Relaxed structures from a DFT study of the reaction TiCl3* → TiCl2* + Cl* (further dissociation; following TiCl4 → TiCl3* + Cl*; the grafted Ti is bonded to three Rh of the surface) on bare Rh(111)

They can include metastable forms and reference structures, such as a clean host or a free molecule. Learned potentials proposed many of the starting structures, and made any amorphous part.

A slab (Cl4Rh64Ti, net moment 1.8 μB), relaxed in r2SCAN+rVV10 with the first 32 atoms held:
69
Lattice="10.7142 0 0 -5.3571 9.2788 0 0 0 22.5" pbc="T T F"
Rh 0 1.546 6
Rh 2.679 1.546 6
Rh 5.357 1.546 6
Rh 8.036 1.546 6
Rh -1.339 3.866 6
Rh 1.339 3.866 6
Rh 4.018 3.866 6
Rh 6.696 3.866 6
Rh -2.679 6.186 6
Rh 0 6.186 6
Rh 2.679 6.186 6
Rh 5.357 6.186 6
Rh -4.018 8.506 6
Rh -1.339 8.506 6
Rh 1.339 8.506 6
Rh 4.018 8.506 6
Rh 1.339 0.773 8.187
Rh 4.018 0.773 8.187
Rh 6.696 0.773 8.187
Rh 9.375 0.773 8.187
Rh 0 3.093 8.187
Rh 2.679 3.093 8.187
Rh 5.357 3.093 8.187
Rh 8.036 3.093 8.187
Rh -1.339 5.413 8.187
Rh 1.339 5.413 8.187
Rh 4.018 5.413 8.187
Rh 6.696 5.413 8.187
Rh -2.679 7.732 8.187
Rh 0 7.732 8.187
Rh 2.679 7.732 8.187
Rh 5.357 7.732 8.187
Rh 0.001 0 10.338
Rh 5.357 0.002 10.336
Rh 8.032 0.008 10.332
Rh 1.338 2.321 10.326
Rh 6.702 2.324 10.325
Rh 2.681 4.637 10.336
Rh 5.364 4.647 10.324
Rh -4.013 6.95 10.345
Rh -1.341 6.952 10.343
Rh 4.022 6.957 10.334
Rh -2.676 9.276 10.33
Rh 4.04 2.314 10.365
Rh 9.351 2.322 10.374
Rh -2.673 4.649 10.379
Rh -0.015 4.638 10.352
Rh 1.335 6.974 10.361
Rh 0.022 1.534 12.484
Rh 8.06 1.538 12.512
Rh 2.673 1.557 12.489
Rh 5.323 1.571 12.531
Rh 1.361 3.868 12.485
Rh 4.01 3.875 12.502
Rh 0.021 6.186 12.484
Rh 2.685 6.175 12.493
Rh 5.331 6.191 12.495
Rh -4.032 8.532 12.487
Rh -1.351 8.514 12.479
Rh 1.344 8.458 12.521
Rh 4.041 8.487 12.488
Rh -1.286 3.849 12.603
Rh 6.663 3.874 12.563
Rh -2.683 6.244 12.604
Cl 6.678 0.705 14.372
Ti 7.467 4.506 14.59
Cl -1.213 3.494 15.016
Cl -2.804 6.765 14.965
Cl 5.924 3.952 16.082

A slab (Cl4Rh64Ti, net moment 1.8 μB), relaxed in r2SCAN+rVV10 with the first 32 atoms held:
69
Lattice="10.7142 0 0 -5.3571 9.2788 0 0 0 22.5" pbc="T T F"
Rh 0 1.546 6
Rh 2.679 1.546 6
Rh 5.357 1.546 6
Rh 8.036 1.546 6
Rh -1.339 3.866 6
Rh 1.339 3.866 6
Rh 4.018 3.866 6
Rh 6.696 3.866 6
Rh -2.679 6.186 6
Rh 0 6.186 6
Rh 2.679 6.186 6
Rh 5.357 6.186 6
Rh -4.018 8.506 6
Rh -1.339 8.506 6
Rh 1.339 8.506 6
Rh 4.018 8.506 6
Rh 1.339 0.773 8.187
Rh 4.018 0.773 8.187
Rh 6.696 0.773 8.187
Rh 9.375 0.773 8.187
Rh 0 3.093 8.187
Rh 2.679 3.093 8.187
Rh 5.357 3.093 8.187
Rh 8.036 3.093 8.187
Rh -1.339 5.413 8.187
Rh 1.339 5.413 8.187
Rh 4.018 5.413 8.187
Rh 6.696 5.413 8.187
Rh -2.679 7.732 8.187
Rh 0 7.732 8.187
Rh 2.679 7.732 8.187
Rh 5.357 7.732 8.187
Rh 2.673 0 10.332
Rh 5.364 0 10.335
Rh 8.038 0.001 10.346
Rh -1.337 2.314 10.341
Rh 4.021 2.314 10.336
Rh 6.674 2.315 10.344
Rh -2.674 4.633 10.33
Rh -0.001 4.633 10.328
Rh 2.68 4.639 10.338
Rh 5.36 4.639 10.339
Rh -4.022 6.969 10.333
Rh 1.344 6.966 10.332
Rh 4.018 6.964 10.338
Rh 10.695 0.011 10.4
Rh 1.352 2.308 10.366
Rh -1.338 6.977 10.36
Rh 2.671 1.566 12.506
Rh 5.393 1.566 12.52
Rh -1.343 3.892 12.491
Rh 1.347 3.887 12.483
Rh 4.03 3.894 12.492
Rh 6.708 3.87 12.495
Rh -2.678 6.172 12.49
Rh 0.003 6.175 12.488
Rh 2.674 6.168 12.484
Rh 5.372 6.17 12.486
Rh -4.015 8.469 12.491
Rh -1.338 8.458 12.526
Rh 1.341 8.479 12.49
Rh 0.032 1.559 12.603
Rh 8.024 1.561 12.573
Rh 4.032 8.468 12.607
Cl 4.011 0.767 14.368
Ti 8.782 1.129 14.643
Cl 0.18 2.005 14.996
Cl 3.672 8.135 15.002
Cl 7.354 1.972 16.107

A slab (Cl4Rh64Ti, net moment 2 μB), relaxed in r2SCAN+rVV10 with the first 32 atoms held:
69
Lattice="10.7142 0 0 -5.3571 9.2788 0 0 0 22.5" pbc="T T F"
Rh 0 1.546 6
Rh 2.679 1.546 6
Rh 5.357 1.546 6
Rh 8.036 1.546 6
Rh -1.339 3.866 6
Rh 1.339 3.866 6
Rh 4.018 3.866 6
Rh 6.696 3.866 6
Rh -2.679 6.186 6
Rh 0 6.186 6
Rh 2.679 6.186 6
Rh 5.357 6.186 6
Rh -4.018 8.506 6
Rh -1.339 8.506 6
Rh 1.339 8.506 6
Rh 4.018 8.506 6
Rh 1.339 0.773 8.187
Rh 4.018 0.773 8.187
Rh 6.696 0.773 8.187
Rh 9.375 0.773 8.187
Rh 0 3.093 8.187
Rh 2.679 3.093 8.187
Rh 5.357 3.093 8.187
Rh 8.036 3.093 8.187
Rh -1.339 5.413 8.187
Rh 1.339 5.413 8.187
Rh 4.018 5.413 8.187
Rh 6.696 5.413 8.187
Rh -2.679 7.732 8.187
Rh 0 7.732 8.187
Rh 2.679 7.732 8.187
Rh 5.357 7.732 8.187
Rh 2.68 0 10.334
Rh 5.358 -0.001 10.332
Rh 8.035 0.001 10.329
Rh 1.33 2.32 10.345
Rh -2.68 4.643 10.327
Rh 0.004 4.641 10.325
Rh 2.676 4.638 10.327
Rh -4.014 6.958 10.33
Rh 4.019 6.963 10.331
Rh -0.001 0.016 10.36
Rh 4.036 2.311 10.363
Rh 6.701 2.329 10.353
Rh 9.358 2.305 10.352
Rh 5.371 4.635 10.357
Rh -1.334 6.953 10.352
Rh 1.326 6.968 10.386
Rh 2.677 1.548 12.489
Rh 8.049 1.54 12.506
Rh 5.313 1.562 12.527
Rh -1.336 3.871 12.524
Rh 1.372 3.868 12.48
Rh 4.006 3.876 12.491
Rh -2.694 6.215 12.484
Rh 2.697 6.178 12.488
Rh 5.348 6.197 12.489
Rh -4.016 8.503 12.492
Rh -1.373 8.505 12.488
Rh 1.346 8.47 12.516
Rh 4.044 8.482 12.489
Rh 0.018 1.533 12.58
Rh 6.673 3.907 12.576
Rh 0.017 6.2 12.58
Cl 6.671 0.707 14.377
Ti -1.307 3.94 14.659
Cl -0.209 1.958 15.107
Cl 7.157 4.125 15.113
Cl -0.122 5.869 15.099

A slab (Cl4Rh64Ti, net moment 1.7 μB), relaxed in r2SCAN+rVV10 with the first 32 atoms held:
69
Lattice="10.7142 0 0 -5.3571 9.2788 0 0 0 22.5" pbc="T T F"
Rh 0 1.546 6
Rh 2.679 1.546 6
Rh 5.357 1.546 6
Rh 8.036 1.546 6
Rh -1.339 3.866 6
Rh 1.339 3.866 6
Rh 4.018 3.866 6
Rh 6.696 3.866 6
Rh -2.679 6.186 6
Rh 0 6.186 6
Rh 2.679 6.186 6
Rh 5.357 6.186 6
Rh -4.018 8.506 6
Rh -1.339 8.506 6
Rh 1.339 8.506 6
Rh 4.018 8.506 6
Rh 1.339 0.773 8.187
Rh 4.018 0.773 8.187
Rh 6.696 0.773 8.187
Rh 9.375 0.773 8.187
Rh 0 3.093 8.187
Rh 2.679 3.093 8.187
Rh 5.357 3.093 8.187
Rh 8.036 3.093 8.187
Rh -1.339 5.413 8.187
Rh 1.339 5.413 8.187
Rh 4.018 5.413 8.187
Rh 6.696 5.413 8.187
Rh -2.679 7.732 8.187
Rh 0 7.732 8.187
Rh 2.679 7.732 8.187
Rh 5.357 7.732 8.187
Rh 2.684 0 10.334
Rh 1.34 2.324 10.335
Rh 4.021 2.32 10.336
Rh 6.694 2.315 10.334
Rh 9.37 2.318 10.34
Rh 5.355 4.638 10.33
Rh 0.007 4.651 10.347
Rh -1.328 6.958 10.34
Rh 4.009 6.958 10.344
Rh 6.695 6.956 10.337
Rh 2.679 9.273 10.326
Rh 5.348 9.277 10.334
Rh 5.354 0.01 10.351
Rh 2.687 4.644 10.383
Rh 8.023 4.629 10.359
Rh 1.34 6.951 10.374
Rh 0.001 1.542 12.495
Rh 2.648 1.525 12.49
Rh 5.357 1.508 12.525
Rh 8.063 1.53 12.498
Rh -1.335 3.842 12.486
Rh 1.327 3.837 12.488
Rh 3.991 3.857 12.51
Rh 6.734 3.878 12.522
Rh -2.696 6.197 12.484
Rh 5.383 6.217 12.483
Rh -4.017 8.511 12.492
Rh -1.362 8.514 12.489
Rh 4.037 8.523 12.491
Rh -0.044 6.159 12.596
Rh 2.72 6.163 12.601
Rh 1.342 8.538 12.564
Cl 5.361 3.097 14.367
Ti 1.33 7.566 14.607
Cl -0.499 6.197 14.991
Cl 3.18 6.23 14.989
Cl 1.329 9.189 16.113

A slab (Cl4Rh64Ti, net moment 3 μB), relaxed in r2SCAN+rVV10 with the first 32 atoms held:
69
Lattice="10.7142 0 0 -5.3571 9.2788 0 0 0 22.5" pbc="T T F"
Rh 0 1.546 6
Rh 2.679 1.546 6
Rh 5.357 1.546 6
Rh 8.036 1.546 6
Rh -1.339 3.866 6
Rh 1.339 3.866 6
Rh 4.018 3.866 6
Rh 6.696 3.866 6
Rh -2.679 6.186 6
Rh 0 6.186 6
Rh 2.679 6.186 6
Rh 5.357 6.186 6
Rh -4.018 8.506 6
Rh -1.339 8.506 6
Rh 1.339 8.506 6
Rh 4.018 8.506 6
Rh 1.339 0.773 8.187
Rh 4.018 0.773 8.187
Rh 6.696 0.773 8.187
Rh 9.375 0.773 8.187
Rh 0 3.093 8.187
Rh 2.679 3.093 8.187
Rh 5.357 3.093 8.187
Rh 8.036 3.093 8.187
Rh -1.339 5.413 8.187
Rh 1.339 5.413 8.187
Rh 4.018 5.413 8.187
Rh 6.696 5.413 8.187
Rh -2.679 7.732 8.187
Rh 0 7.732 8.187
Rh 2.679 7.732 8.187
Rh 5.357 7.732 8.187
Rh -1.341 2.322 10.331
Rh 4.017 2.32 10.334
Rh 6.694 2.318 10.327
Rh 0.011 4.639 10.335
Rh 5.353 4.641 10.332
Rh -4.018 6.958 10.338
Rh -1.342 6.969 10.312
Rh 1.339 6.96 10.338
Rh 4.026 6.967 10.311
Rh -2.675 9.278 10.333
Rh 1.342 2.328 10.355
Rh 2.682 4.629 10.368
Rh 8.026 4.652 10.391
Rh -5.346 9.268 10.363
Rh -0.004 9.274 10.414
Rh 2.667 9.269 10.352
Rh -0.014 1.544 12.489
Rh 5.354 1.524 12.518
Rh 8.068 1.54 12.48
Rh 2.652 1.55 12.482
Rh -1.345 3.846 12.492
Rh 4.002 3.874 12.517
Rh 6.729 3.876 12.522
Rh -2.677 6.155 12.533
Rh -0.048 6.152 12.534
Rh 2.743 6.173 12.54
Rh 5.334 6.201 12.489
Rh -4.062 8.524 12.525
Rh -1.332 8.515 12.516
Rh 4.02 8.506 12.486
Rh 1.329 3.834 12.597
Rh 1.35 8.538 12.6
Ti 1.341 6.23 14.34
Cl 5.366 3.082 14.379
Cl -2.715 7.747 14.384
Cl 1.34 4.044 15.123
Cl 1.331 8.426 15.103

A slab (Cl4Rh64Ti, net moment 3.1 μB), relaxed in r2SCAN+rVV10 with the first 32 atoms held:
69
Lattice="10.7142 0 0 -5.3571 9.2788 0 0 0 22.5" pbc="T T F"
Rh 0 1.546 6
Rh 2.679 1.546 6
Rh 5.357 1.546 6
Rh 8.036 1.546 6
Rh -1.339 3.866 6
Rh 1.339 3.866 6
Rh 4.018 3.866 6
Rh 6.696 3.866 6
Rh -2.679 6.186 6
Rh 0 6.186 6
Rh 2.679 6.186 6
Rh 5.357 6.186 6
Rh -4.018 8.506 6
Rh -1.339 8.506 6
Rh 1.339 8.506 6
Rh 4.018 8.506 6
Rh 1.339 0.773 8.187
Rh 4.018 0.773 8.187
Rh 6.696 0.773 8.187
Rh 9.375 0.773 8.187
Rh 0 3.093 8.187
Rh 2.679 3.093 8.187
Rh 5.357 3.093 8.187
Rh 8.036 3.093 8.187
Rh -1.339 5.413 8.187
Rh 1.339 5.413 8.187
Rh 4.018 5.413 8.187
Rh 6.696 5.413 8.187
Rh -2.679 7.732 8.187
Rh 0 7.732 8.187
Rh 2.679 7.732 8.187
Rh 5.357 7.732 8.187
Rh 2.681 -0.001 10.333
Rh -1.341 2.322 10.331
Rh 4.017 2.32 10.334
Rh 6.694 2.318 10.327
Rh 0.011 4.639 10.335
Rh 5.353 4.641 10.331
Rh -4.018 6.958 10.338
Rh -1.342 6.97 10.312
Rh 1.339 6.96 10.339
Rh 4.026 6.967 10.311
Rh 1.341 2.328 10.356
Rh 2.682 4.629 10.368
Rh 8.026 4.652 10.391
Rh -5.346 9.268 10.363
Rh -0.004 9.274 10.414
Rh 2.667 9.27 10.352
Rh -0.013 1.544 12.489
Rh 5.355 1.524 12.518
Rh 8.068 1.54 12.481
Rh 2.653 1.55 12.482
Rh -1.344 3.846 12.492
Rh 4.003 3.874 12.516
Rh 6.729 3.876 12.522
Rh -2.677 6.155 12.532
Rh -0.048 6.153 12.534
Rh 2.743 6.172 12.539
Rh 5.334 6.201 12.49
Rh -4.061 8.524 12.524
Rh -1.332 8.515 12.517
Rh 4.021 8.506 12.487
Rh 1.329 3.834 12.598
Rh 1.351 8.539 12.6
Ti 1.34 6.235 14.339
Cl 5.366 3.082 14.379
Cl -2.715 7.748 14.385
Cl 1.339 4.047 15.121
Cl 1.329 8.43 15.102

A slab (Cl4Rh64Ti, net moment 3.1 μB), relaxed in r2SCAN+rVV10 with the first 32 atoms held:
69
Lattice="10.7142 0 0 -5.3571 9.2788 0 0 0 22.5" pbc="T T F"
Rh 0 1.546 6
Rh 2.679 1.546 6
Rh 5.357 1.546 6
Rh 8.036 1.546 6
Rh -1.339 3.866 6
Rh 1.339 3.866 6
Rh 4.018 3.866 6
Rh 6.696 3.866 6
Rh -2.679 6.186 6
Rh 0 6.186 6
Rh 2.679 6.186 6
Rh 5.357 6.186 6
Rh -4.018 8.506 6
Rh -1.339 8.506 6
Rh 1.339 8.506 6
Rh 4.018 8.506 6
Rh 1.339 0.773 8.187
Rh 4.018 0.773 8.187
Rh 6.696 0.773 8.187
Rh 9.375 0.773 8.187
Rh 0 3.093 8.187
Rh 2.679 3.093 8.187
Rh 5.357 3.093 8.187
Rh 8.036 3.093 8.187
Rh -1.339 5.413 8.187
Rh 1.339 5.413 8.187
Rh 4.018 5.413 8.187
Rh 6.696 5.413 8.187
Rh -2.679 7.732 8.187
Rh 0 7.732 8.187
Rh 2.679 7.732 8.187
Rh 5.357 7.732 8.187
Rh 8.047 0.003 10.311
Rh -1.34 2.32 10.338
Rh 1.34 2.322 10.333
Rh 4.017 2.319 10.334
Rh 6.695 2.315 10.332
Rh 0.008 4.631 10.312
Rh 5.354 4.638 10.327
Rh -4.017 6.957 10.331
Rh -1.334 6.969 10.335
Rh 1.341 6.958 10.338
Rh -0.004 0.015 10.363
Rh 5.35 0.008 10.368
Rh 2.672 4.638 10.413
Rh 8.042 4.624 10.39
Rh 4.005 6.954 10.352
Rh -2.67 9.276 10.356
Rh -0.006 1.499 12.525
Rh 2.669 1.522 12.481
Rh 5.356 1.529 12.517
Rh 8.037 1.519 12.489
Rh -1.365 3.883 12.533
Rh 1.351 3.868 12.516
Rh 3.997 3.875 12.518
Rh 6.721 3.889 12.523
Rh -2.699 6.192 12.492
Rh -0.053 6.161 12.534
Rh 5.368 6.217 12.48
Rh -4.027 8.495 12.489
Rh 4.019 8.508 12.487
Rh 1.36 8.567 12.54
Rh 2.713 6.179 12.599
Rh -1.373 8.513 12.597
Ti 0.71 7.324 14.341
Cl -0.005 3.055 14.384
Cl 5.35 3.107 14.378
Cl 2.608 6.217 15.102
Cl -1.185 8.414 15.123
